Relaxed structures: amorphous Ta54Pb25Zr21 oxide

A learned potential made each cell by melting and quenching, and DFT then relaxed it at 0 K.

A cell of the glass, with its volume free (O67Pb8Ta18Zr7), relaxed in r2SCAN+rVV10:
100
Lattice="11.3592 0 0 0 11.3592 0 0 0 11.3592" pbc="T T T"
Ta 6.278 5.43 0.286
O 7.985 6.278 0.708
Pb 5.527 11.255 0.777
O 5.299 3.98 0.903
Pb 9.096 1.27 1.147
O 3.868 1.529 1.147
Pb 1.824 10.028 1.132
O 5.124 6.835 1.246
Ta 10.366 7.317 1.449
O 9.203 8.849 1.375
O 2.763 4.255 1.493
O 10.311 5.375 1.491
O 0.708 7.966 1.454
Pb 0.518 3.478 1.643
O 6.839 1.375 1.756
Ta 4.031 3.067 2.155
O 6.874 8.424 2.571
Ta 5.148 7.793 2.946
O 4.517 9.669 2.938
O 9.665 10.978 3.038
O 3.148 7.064 3.232
O 5.572 3.182 3.394
O 9.8 7.46 3.371
Zr 8.551 9.335 3.358
O 8.996 2.128 3.531
O 0.473 1.945 3.571
Zr 7.08 1.591 3.705
O 3.039 2.569 3.788
O 1.179 4.49 3.806
O 7.012 10.724 3.86
O 5.837 6.243 3.973
Ta 2.169 5.994 4.398
Zr 10.333 0.927 4.504
O 5.258 0.984 4.654
O 3.725 4.839 4.668
Ta 5.185 10.402 4.689
O 0.584 6.992 4.855
Ta 1.443 2.862 5.007
O 5.05 8.354 4.95
Zr 4.789 3.029 5.311
Ta 10.072 7.089 5.272
O 8.426 8.319 5.306
O 10.651 10.31 5.336
O 3.458 10.809 5.416
O 6.915 2.878 5.482
Ta 4.976 6.334 5.652
O 8.595 0.827 5.782
O 1.016 0.965 5.76
O 10.892 2.955 5.809
O 9.701 5.484 6.066
O 3.042 2.312 6.234
O 3.054 6.681 6.156
O 1.388 4.504 6.364
O 5.298 4.678 6.548
O 6.071 10.288 6.455
Ta 2.55 0.437 6.752
O 10.557 8.006 6.847
Ta 7.7 1.922 6.937
O 6.042 7.102 7.022
Zr 7.326 8.731 7.127
Ta 10.919 9.96 7.125
O 1.499 10.198 7.193
O 5.687 1.597 7.324
Ta 10.671 4.1 7.362
O 8.875 3.248 7.52
O 8.987 9.882 7.655
Ta 2.144 5.822 7.776
O 0.279 5.858 8.147
O 3.805 10.647 8.116
O 10.682 0.185 8.195
Pb 7.019 5.281 8.293
O 8.222 7.328 8.357
Ta 5.637 11.277 8.382
O 7.688 0.684 8.492
O 2.138 1.283 8.492
O 0.014 2.915 8.594
O 2.606 7.401 8.735
O 2.91 4.669 8.91
Zr 10.152 7.362 8.938
O 0.282 8.834 8.856
O 6.584 9.683 8.882
O 9.575 5.182 9.102
Zr 2.233 9.427 9.137
Ta 9.012 10.897 9.501
Ta 0.57 1.289 9.669
O 5.199 0.688 10.001
O 9.331 9.097 10.015
Pb 3.599 2.619 10.112
O 5.508 6.023 10.082
O 1.407 10.912 10.29
O 10.3 0.577 10.517
O 7.542 4.236 10.712
O 10.333 6.818 10.879
O 1.421 2.259 10.971
Ta 9.336 4.937 11.022
O 2.996 8.877 10.986
O 7.874 11.06 11.013
Pb 3.144 6.573 11.14
O 10.108 3.318 11.189
Pb 7.408 8.639 11.22

A cell of the glass, with its volume free (O68Pb9Ta18Zr7), relaxed in r2SCAN+rVV10:
102
Lattice="11.3763 0 0 0 11.3763 0 0 0 11.3763" pbc="T T T"
Zr 11.309 4.322 0.024
O 9.241 8.336 0.1
O 7.301 2.268 0.211
O 3.203 2.808 0.229
O 7.943 5.409 0.197
O 1.75 5.544 0.347
O 9.236 0.3 0.663
Pb 7.331 9.733 0.666
Pb 2.875 8.712 0.789
O 0.576 8.703 0.888
Ta 9.325 6.649 1.131
Ta 8.2 3.607 1.172
Pb 5.759 6.084 1.276
Ta 2.206 1.732 1.506
O 0.971 3.549 1.609
O 0.433 1.021 1.837
O 9.856 4.781 1.753
O 3.277 0.224 1.95
Ta 2.088 5.22 2.223
O 7.79 7.303 2.199
Ta 10.045 0.575 2.297
O 6.85 4.21 2.33
O 9.168 2.373 2.449
O 4.997 9.48 2.389
O 1.921 7.057 2.481
O 10.487 7.11 2.477
O 3.912 5.038 2.676
O 10.514 10.092 2.74
O 2.793 2.482 3.121
Zr 0.427 8.492 3.248
O 2.214 9.505 3.192
Ta 3.873 10.408 3.443
O 8.381 11.239 3.441
Pb 6.794 1.767 3.674
O 1.197 4.999 3.925
O 5.928 6.576 3.892
Pb 10.366 4.015 4.032
Ta 7.864 7.11 4.141
O 4.868 0.474 4.397
O 9.215 8.464 4.379
O 10.62 0.706 4.487
Ta 4.79 5.007 4.523
O 5.266 3.224 4.652
O 8.712 5.614 4.655
Ta 9.532 10.35 4.665
O 3.58 6.794 4.92
O 0.503 7.231 4.913
Zr 3.326 2.221 5.063
O 4.477 9.358 5.184
O 0.027 9.782 5.171
O 2.613 0.123 5.27
O 3.166 4.382 5.392
Ta 1.851 6.099 5.557
O 7.992 2.259 5.69
O 7.03 8.015 5.653
Ta 5.193 7.632 5.84
O 1.454 2.347 5.883
Zr 0.71 0.268 5.962
O 5.462 5.646 6.203
O 8.952 10.381 6.44
Zr 4.557 11.069 6.514
O 4.412 1.669 6.74
O 1.109 5.088 6.938
O 2.137 7.612 6.984
Pb 10.497 8.115 6.955
O 10.815 1.454 7.145
Ta 9.027 2.3 7.191
O 10.136 3.862 7.175
O 6.272 10.469 7.361
Zr 0.682 3.177 7.619
O 5.04 7.905 7.643
O 3.33 10.249 7.829
O 0.708 10.374 7.75
Pb 5.451 3.382 7.96
Ta 7.91 10.254 8.228
O 8.663 0.696 8.274
O 1.705 1.361 8.448
O 8.552 8.547 8.423
Ta 2.191 8.878 8.4
O 3.143 3.599 8.62
O 8.054 3.027 8.714
O 6.65 5.972 8.764
O 0.415 7.804 9.024
Pb 8.693 5.31 9.137
Ta 0.601 0.069 9.52
O 4.705 1.472 9.501
Pb 2.326 5.676 9.466
Ta 5.379 7.139 9.463
O 0.684 3.776 9.639
O 3.42 8.035 9.577
Ta 3.063 2.101 9.801
O 10.671 1.324 9.897
O 10.435 10.171 9.909
O 7.541 10.844 10.038
O 1.518 9.749 10.146
Zr 8.656 1.371 10.295
O 4.529 5.775 10.412
Ta 11.032 8.547 10.648
O 6.191 8.113 10.789
O 1.831 0.838 10.895
O 9.566 3.298 11.024
O 10.633 6.32 11.022

A cell of the glass, with its volume free (O67Pb8Ta18Zr7), relaxed in r2SCAN+rVV10:
100
Lattice="11.2383 0 0 0 11.2383 0 0 0 11.2383" pbc="T T T"
Pb 3.781 2.485 0.075
O 10.502 4.593 0.543
O 7.982 5.864 0.626
O 10.005 2.012 0.707
O 5.818 4.417 0.819
O 7.051 1.285 0.997
Ta 1.245 4.681 1.185
Ta 8.869 0.794 1.369
Ta 9.741 6.193 1.366
O 1.892 10.513 1.54
O 4.361 6.608 1.628
O 3.091 4.219 1.91
O 0.423 6.332 1.899
Pb 5.444 9.151 2.201
O 4.7 0.227 2.271
O 2.479 1.789 2.359
Ta 4.976 4.94 2.407
O 8.843 7.712 2.396
Pb 11.094 9.057 2.733
Ta 6.197 1.295 2.775
O 5.363 2.951 2.793
O 9.803 11.078 2.839
O 0.945 3.865 2.98
O 7.248 10.656 3.005
Ta 2.797 0.014 3.119
O 8.264 1.738 3.145
O 9.26 5.39 3.216
O 6.421 5.629 3.421
O 3.618 9.497 3.574
Ta 2.639 3.138 3.798
Ta 8.07 6.768 3.996
Pb 10.127 3.454 4.06
O 6.339 8.03 4.147
O 3.914 4.509 4.188
O 1.294 11.046 4.207
Ta 8.544 0.102 4.407
O 3.502 1.429 4.566
O 6.377 1.147 4.718
Pb 2.736 7.618 4.785
O 0.677 8.54 4.787
O 8.906 8.046 5.032
O 10.085 10.419 5.349
O 1.526 3.23 5.438
Pb 6.287 4.151 5.524
O 8.909 1.495 5.747
O 8.01 5.728 5.658
O 7.599 10.203 5.689
Ta 6.177 8.898 5.8
Ta 0.767 10.197 5.958
O 10.495 4.658 6.056
O 4.966 10.346 6.056
Zr 4.904 1.228 6.202
O 2.433 9.189 6.425
O 4.353 3.055 6.697
O 4.674 8.003 6.687
O 1.462 0.496 6.787
Zr 9.186 9.032 6.897
Ta 0.719 3.999 7.042
O 5.423 5.526 7.1
O 7.199 8.181 7.249
O 2.078 5.164 7.429
O 9.955 7.195 7.382
O 6.537 1.293 7.52
O 8.268 3.489 7.476
Zr 9.026 5.431 7.474
Ta 8.328 1.616 7.566
Ta 3.828 9.677 7.74
O 11.114 9.707 7.655
O 3.907 0.378 7.856
O 8.898 10.938 7.85
Zr 3.961 4.436 8.139
O 0.498 2.553 8.249
Zr 5.766 7.046 8.407
Zr 2.078 1.175 8.628
O 10.636 4.755 8.684
O 5.099 9.009 8.943
O 7.6 6.048 8.96
O 2.389 9.767 8.974
O 3.05 2.879 9.076
O 3.779 6.48 9.075
Pb 0.146 7.434 9.22
O 9.25 8.948 9.153
O 9.458 1.497 9.261
O 5.469 4.234 9.508
Ta 10.075 10.723 9.453
O 0.546 0.423 9.816
Zr 10.49 3.158 10.155
O 8.41 3.712 10.283
O 2.929 0.532 10.52
Ta 6.998 4.867 10.514
O 5.755 6.819 10.566
O 0.165 9.474 10.603
Ta 1.892 10.209 10.858
Ta 3.82 6.942 10.968
Pb 8.009 8.409 10.958
O 1.178 3.268 11.124
O 10.004 7.355 11.15
O 2.346 5.783 11.227
O 3.099 8.645 11.212
O 9.088 10.739 11.156

A cell of the glass, with its volume free (O67Pb8Ta18Zr7), relaxed in r2SCAN+rVV10:
100
Lattice="11.4999 0 0 0 11.4999 0 0 0 11.4999" pbc="T T T"
O 2.943 7.331 0.027
O 8.727 1.508 0.059
O 3.909 4.697 0.234
O 9.54 5.944 0.218
O 3.936 11.486 0.321
O 1.385 4.815 0.573
Ta 7.495 2.759 0.662
Ta 1.255 8.527 0.657
Pb 5.062 8.459 1.01
Pb 11.283 3.131 1.156
O 8.849 3.784 1.517
Ta 2.859 5.803 1.624
O 7.411 6.287 1.659
O 0.185 9.553 1.759
O 1.954 0.745 1.942
O 2.992 9.421 1.928
O 4.545 6.569 2.039
O 1.513 7.115 2.043
O 6.644 2.274 2.229
Ta 9.287 5.755 2.173
Pb 9.596 9.605 2.544
O 9.877 7.445 2.623
Ta 3.321 11.138 2.551
O 5.092 0.13 2.887
O 10.897 4.886 2.947
O 2.817 4.92 3.246
Pb 5.952 5.289 3.422
Ta 6.041 1.596 3.958
O 8.64 5.181 4.018
O 4.515 2.635 4.063
Pb 0.607 7.315 4.209
O 7.367 11.347 4.203
O 2.806 11.122 4.392
O 10.754 2.534 4.49
Pb 2.394 3.322 4.69
O 5.115 7.038 4.661
O 10.519 9.239 4.657
Ta 10.2 4.263 4.782
O 7.366 2.612 4.935
Pb 11.427 0.259 5.001
O 0.082 5.266 5.577
O 5.549 0.812 5.741
O 2.412 7.073 5.814
Ta 7.019 10.724 5.891
O 8.162 9.205 5.982
Zr 3.656 0.118 6.127
Ta 4.196 6.502 6.12
O 5.222 9.965 6.158
O 5.294 4.854 6.28
O 1.57 0.759 6.481
Ta 10.038 8.988 6.494
O 9.434 3.831 6.629
O 2.941 4.884 6.712
O 11.393 7.707 6.845
O 7.954 0.48 6.944
O 3.479 2.157 6.855
Zr 7.742 2.466 6.932
O 10.685 10.622 6.961
Zr 1.222 6.013 7.42
O 3.091 10.135 7.426
O 0.826 3.72 7.663
Ta 4.483 3.78 7.698
O 4.741 7.546 7.651
O 6.079 2.837 7.924
Ta 1.703 1.9 8.018
Ta 4.782 9.481 8.115
O 6.755 9.539 8.242
O 11.241 1.71 8.365
Ta 10.503 3.665 8.428
O 10.854 5.613 8.55
O 2.19 7.564 8.457
O 9.346 8.426 8.506
Pb 1.145 9.608 8.638
O 8.865 2.539 8.704
O 4.964 11.439 8.777
O 3.062 3.004 9.028
O 4.565 5.097 9.028
O 2.022 0.557 9.267
O 1.998 5.425 9.464
O 8.228 5.884 9.502
Ta 8.044 9.448 9.625
O 9.212 10.855 9.624
Zr 3.706 6.879 9.674
O 4.294 8.97 9.832
Zr 9.984 6.883 9.911
Zr 9.931 1.166 10.002
O 10.689 3.395 10.284
Ta 5.362 0.152 10.599
Ta 2.534 4.067 10.665
O 5.708 6.938 10.734
O 0.024 7.814 10.909
O 8.314 8.102 10.925
O 1.825 9.879 10.925
O 6.731 10.407 10.851
O 6.103 1.771 10.958
Ta 7.321 6.102 11.139
O 1.864 2.408 11.238
O 11.31 0.575 11.265
O 6.811 4.3 11.273
Zr 1.757 0.396 11.37

A cell of the glass, with its volume free (O68Pb9Ta18Zr7), relaxed in r2SCAN+rVV10:
102
Lattice="11.4858 0 0 0 11.4858 0 0 0 11.4858" pbc="T T T"
O 5.351 2.582 0.087
O 3.818 7.978 0.08
O 3.634 5.376 0.224
O 1.722 9.668 0.175
O 0.627 7.151 0.362
Zr 11.276 9.229 0.417
O 10.129 10.933 0.436
Ta 3.67 9.777 0.69
Pb 7.689 8.908 0.873
O 8.254 1.367 1.176
O 9.897 5.108 1.42
Ta 6.707 2.723 1.494
O 2.88 2.626 1.611
O 1.275 5.23 1.821
O 10.274 8.099 1.797
O 2.931 11.234 1.826
Ta 11.131 6.372 1.941
O 5.207 9.522 1.862
Pb 0.515 2.908 2.007
O 6.371 4.306 2.346
Pb 3.893 4.86 2.44
O 5.333 1.563 2.527
O 6.54 7.309 2.459
O 8.483 10.265 2.749
Ta 3.392 1.212 2.818
Ta 8.907 0.599 2.869
O 3.918 7.225 2.9
O 10.658 0.969 3.263
O 7.619 2.103 3.333
Ta 5.628 8.513 3.575
Pb 7.872 5.774 3.66
O 10.999 6.177 3.846
O 1.912 1.536 3.881
O 1.316 8.178 3.897
O 3.763 9.37 4.151
O 6.358 10.253 4.281
O 4.181 0.268 4.417
O 0.31 3.529 4.37
Zr 6.221 0.956 4.504
Ta 2.944 7.47 4.484
O 7.454 8.101 4.629
O 10.121 9.397 4.7
O 8.35 0.309 4.783
O 2.266 5.69 4.755
Ta 8.276 9.759 4.95
O 5.161 2.528 5.237
Ta 0.419 5.163 5.187
O 4.986 7.447 5.179
Pb 0.275 1.276 5.279
O 1.444 10.594 5.485
Zr 0.296 8.847 5.571
O 7.205 4.834 5.75
Ta 3.345 10.521 5.687
O 10.251 4.837 6.212
O 2.715 8.463 6.312
O 0.168 6.963 6.406
O 6.192 0.628 6.561
Pb 8.607 3.241 6.758
O 8.453 9.747 6.844
O 4.788 9.807 6.8
O 3.336 0.625 6.867
Ta 4.829 1.847 7.029
O 3.881 3.645 7.148
O 3.945 6.153 7.111
O 1.174 4.775 7.173
Zr 5.856 5.026 7.173
Ta 4.759 7.944 7.193
O 11.197 9.402 7.48
O 6.432 7.08 7.584
O 6.372 3.082 7.663
Ta 10.787 5.824 7.903
O 9.414 7.172 8.052
Ta 2.814 4.792 8.184
Ta 9.533 9.405 8.459
O 7.368 4.973 8.745
O 9.958 4.339 8.771
O 4.431 8.099 9.027
O 4.805 1.776 9.056
Pb 1.442 8.501 9.102
O 9.456 11.144 9.146
O 4.858 4.927 9.268
Ta 7.818 6.776 9.345
Pb 6.15 10.947 9.267
O 0.34 6.292 9.376
O 7.942 8.744 9.407
O 2.719 6.359 9.473
O 7.531 1.545 9.694
O 2.333 3.798 9.681
Zr 6.356 3.155 9.799
O 10.724 8.904 10.028
Ta 4.479 6.591 10.438
O 9.009 6.218 10.603
O 6.346 6.87 10.617
Pb 3.21 1.758 10.723
Ta 8.931 0.555 10.813
O 9.899 2.175 10.817
O 4.316 10.776 10.818
Zr 9.681 4.192 10.876
Zr 1.56 5.444 11.105
O 0.16 4.094 11.181
O 7.395 10.887 11.186
O 7.648 3.671 11.444

A cell of the glass, with its volume free (O67Pb8Ta18Zr7), relaxed in r2SCAN+rVV10:
100
Lattice="11.5398 0 0 0 11.5398 0 0 0 11.5398" pbc="T T T"
O 9.187 8.184 0.389
O 0.472 8.36 0.461
Pb 10.35 11.03 0.541
O 1.098 11.397 0.51
O 1.441 3.069 0.712
Ta 7.449 7.862 0.721
O 6.197 3.542 1.036
O 7.184 5.875 0.957
Pb 5.727 0.747 1.159
Ta 11.146 3.644 1.261
O 3.146 8.771 1.297
O 9.134 3.646 1.42
O 6.467 9.388 1.401
O 3.577 1.234 1.511
Ta 1.73 1.303 1.459
O 0.272 5.472 1.566
O 11.076 1.736 1.661
Ta 7.66 4.385 2.237
O 7.735 7.838 2.848
Pb 4.026 5.388 3.074
O 1.45 1.308 3.34
O 11.27 3.806 3.303
O 8.674 5.433 3.338
O 2.138 6.856 3.291
Zr 3.1 8.801 3.324
Ta 6.336 9.249 3.33
O 4.677 10.166 3.332
O 8.843 1.876 3.528
Ta 0.616 5.637 3.531
O 5.089 7.575 3.529
O 7.585 10.667 3.587
O 5.922 1.206 3.738
Zr 10.954 1.679 3.82
O 10.765 6.827 3.788
O 6.648 3.91 3.861
O 10.718 11.246 3.907
O 1.467 9.721 3.989
O 2.194 4.459 4.222
Pb 3.639 1.776 4.336
Ta 7.569 0.862 4.403
Zr 8.828 7.102 4.452
O 9.599 9.008 4.806
Ta 11.312 9.788 4.956
O 6.738 8.672 5.304
O 4.314 5.713 5.356
O 3.774 8.473 5.373
O 7.023 6.141 5.47
O 10.92 2.047 5.726
Ta 7.252 4.189 5.715
O 0.363 5.388 5.692
Ta 5.309 7.303 5.704
O 0.553 8.124 5.81
O 7.196 2.165 5.932
O 3.052 0.369 6.017
O 9.037 4.251 6.074
O 7.977 11.406 6.148
Zr 2.481 4.866 6.24
O 3.911 3.245 6.26
O 9.593 6.979 6.468
O 11.15 10.452 6.732
Zr 10.936 3.648 6.824
Pb 2.45 8.913 6.97
Pb 8.46 9.281 6.983
Ta 11.336 6.859 7.134
O 1.394 3.471 7.171
O 6.284 4.189 7.352
O 2.117 6.639 7.47
Ta 7.116 0.849 7.589
O 5.277 1.314 7.606
O 4.983 7.414 7.568
Ta 3.195 0.476 7.831
Ta 4.691 3.25 7.992
O 1.392 0.174 8.327
O 11.167 5.344 8.257
O 4.141 10.49 8.292
O 3.566 4.737 8.359
O 11.244 8.296 8.435
O 6.951 10.763 8.524
O 8.083 1.979 8.65
O 10.683 2.662 8.621
Ta 0.176 10.241 8.676
O 3.24 2.134 8.821
Zr 3.724 6.65 9.161
Pb 1.358 3.618 9.495
Zr 5.491 9.766 9.746
O 10.381 10.785 9.737
O 5.533 3.137 9.834
O 1.54 9.651 9.865
Ta 9.342 2.827 9.962
O 3.915 8.458 10.045
O 8.038 4.29 10.211
O 5.104 5.801 10.42
O 2.127 6.719 10.5
O 6.747 8.267 10.569
O 10.711 3.918 10.942
Ta 6.289 4.433 10.902
O 5.099 11.11 10.945
Pb 10.831 6.793 11.021
O 9.281 1.449 11.087
Ta 2.16 8.492 11.257
